Relaxed structures: Ni2PTe2

Sheets with different numbers of (0001) layers were taken from layered Ni2PTe2, stacked as in the bulk. Indices refer to the conventional cell of the ordered crystal (P63/mmc). Each sheet stands free in vacuum, and its atoms and in-plane lattice relaxed.

Ni2PTe2 (P63/mmc), relaxed in rVV10:
{"group": "P6_3/mmc", "cell": {"a": 3.66, "c": 17.444}, "sites": [["Ni", "4e", 0, 0, 0.1813], ["P", "2c", "1/3", "2/3", 0.25], ["Te", "4f", "1/3", "2/3", 0.597]]}

Ni2PTe2 (P63/mmc), relaxed in r2SCAN+rVV10:
{"group": "P6_3/mmc", "cell": {"a": 3.587, "c": 17.467}, "sites": [["Ni", "4e", 0, 0, 0.1826], ["P", "2c", "1/3", "2/3", 0.25], ["Te", "4f", "1/3", "2/3", 0.6005]]}

A sheet of Ni2PTe2 (P63/mmc), 1 layer, relaxed in r2SCAN+D3(BJ):
5
Lattice="3.5651 0 0 -1.7826 3.0875 0 0 0 18.3108" pbc="T T F"
Te 1.783 1.029 6.524
Ni 0 0 7.98
P 0 2.058 9.155
Ni 0 0 10.331
Te 1.783 1.029 11.787

A sheet of Ni2PTe2 (P63/mmc), 1 layer, relaxed in rVV10:
5
Lattice="3.6199 0 0 -1.8099 3.1349 0 0 0 18.3108" pbc="T T F"
Te 1.81 1.045 6.44
Ni 0 0 7.961
P 0 2.09 9.155
Ni 0 0 10.35
Te 1.81 1.045 11.87

A sheet of Ni2PTe2 (P63/mmc), 1 layer, relaxed in r2SCAN+rVV10:
5
Lattice="3.5704 0 0 -1.7852 3.092 0 0 0 18.3108" pbc="T T F"
Te 1.785 1.031 6.527
Ni 0 0 7.98
P 0 2.061 9.155
Ni 0 0 10.33
Te 1.785 1.031 11.783

A sheet of Ni2PTe2 (P63/mmc), 2 layers, relaxed in r2SCAN+D3(BJ):
10
Lattice="3.5738 0 0 -1.7869 3.095 0 0 0 26.9665" pbc="T T F"
Te 1.787 1.032 6.515
Ni 0 0 7.962
P 0 2.063 9.143
Ni 0 0 10.316
Te 1.787 1.032 11.754
Te 0 2.063 15.212
Ni 0 0 16.651
P 1.787 1.032 17.823
Ni 0 0 19.004
Te 0 2.063 20.452

A sheet of Ni2PTe2 (P63/mmc), 2 layers, relaxed in rVV10:
10
Lattice="3.6402 0 0 -1.8201 3.1525 0 0 0 26.9665" pbc="T T F"
Te 1.82 1.051 6.398
Ni 0 0 7.896
P 0 2.102 9.095
Ni 0 0 10.29
Te 1.82 1.051 11.78
Te 0 2.102 15.186
Ni 0 0 16.677
P 1.82 1.051 17.872
Ni 0 0 19.071
Te 0 2.102 20.569

A sheet of Ni2PTe2 (P63/mmc), 2 layers, relaxed in r2SCAN+rVV10:
10
Lattice="3.5795 0 0 -1.7897 3.0999 0 0 0 26.9665" pbc="T T F"
Te 1.79 1.033 6.499
Ni 0 0 7.943
P 0 2.067 9.122
Ni 0 0 10.296
Te 1.79 1.033 11.736
Te 0 2.067 15.231
Ni 0 0 16.67
P 1.79 1.033 17.845
Ni 0 0 19.023
Te 0 2.067 20.468

A sheet of Ni2PTe2 (P63/mmc), 3 layers, relaxed in r2SCAN+D3(BJ):
15
Lattice="3.5768 0 0 -1.7884 3.0976 0 0 0 35.6222" pbc="T T F"
Te 1.788 1.033 6.513
Ni 0 0 7.958
P 0 2.065 9.139
Ni 0 0 10.311
Te 1.788 1.033 11.747
Te 0 2.065 15.199
Ni 0 0 16.633
P 1.788 1.033 17.811
Ni 0 0 18.989
Te 0 2.065 20.423
Te 1.788 1.033 23.875
Ni 0 0 25.311
P 0 2.065 26.484
Ni 0 0 27.665
Te 1.788 1.033 29.11

A sheet of Ni2PTe2 (P63/mmc), 3 layers, relaxed in rVV10:
15
Lattice="3.6469 0 0 -1.8234 3.1583 0 0 0 35.6222" pbc="T T F"
Te 1.823 1.053 6.363
Ni 0 0 7.855
P 0 2.106 9.054
Ni 0 0 10.248
Te 1.823 1.053 11.732
Te 0 2.106 15.13
Ni 0 0 16.612
P 1.823 1.053 17.811
Ni 0 0 19.01
Te 0 2.106 20.492
Te 1.823 1.053 23.89
Ni 0 0 25.374
P 0 2.106 26.569
Ni 0 0 27.768
Te 1.823 1.053 29.26

A sheet of Ni2PTe2 (P63/mmc), 3 layers, relaxed in r2SCAN+rVV10:
15
Lattice="3.5815 0 0 -1.7907 3.1016 0 0 0 35.6222" pbc="T T F"
Te 1.791 1.034 6.453
Ni 0 0 7.895
P 0 2.068 9.075
Ni 0 0 10.249
Te 1.791 1.034 11.687
Te 0 2.068 15.196
Ni 0 0 16.633
P 1.791 1.034 17.811
Ni 0 0 18.989
Te 0 2.068 20.426
Te 1.791 1.034 23.935
Ni 0 0 25.374
P 0 2.068 26.548
Ni 0 0 27.727
Te 1.791 1.034 29.17
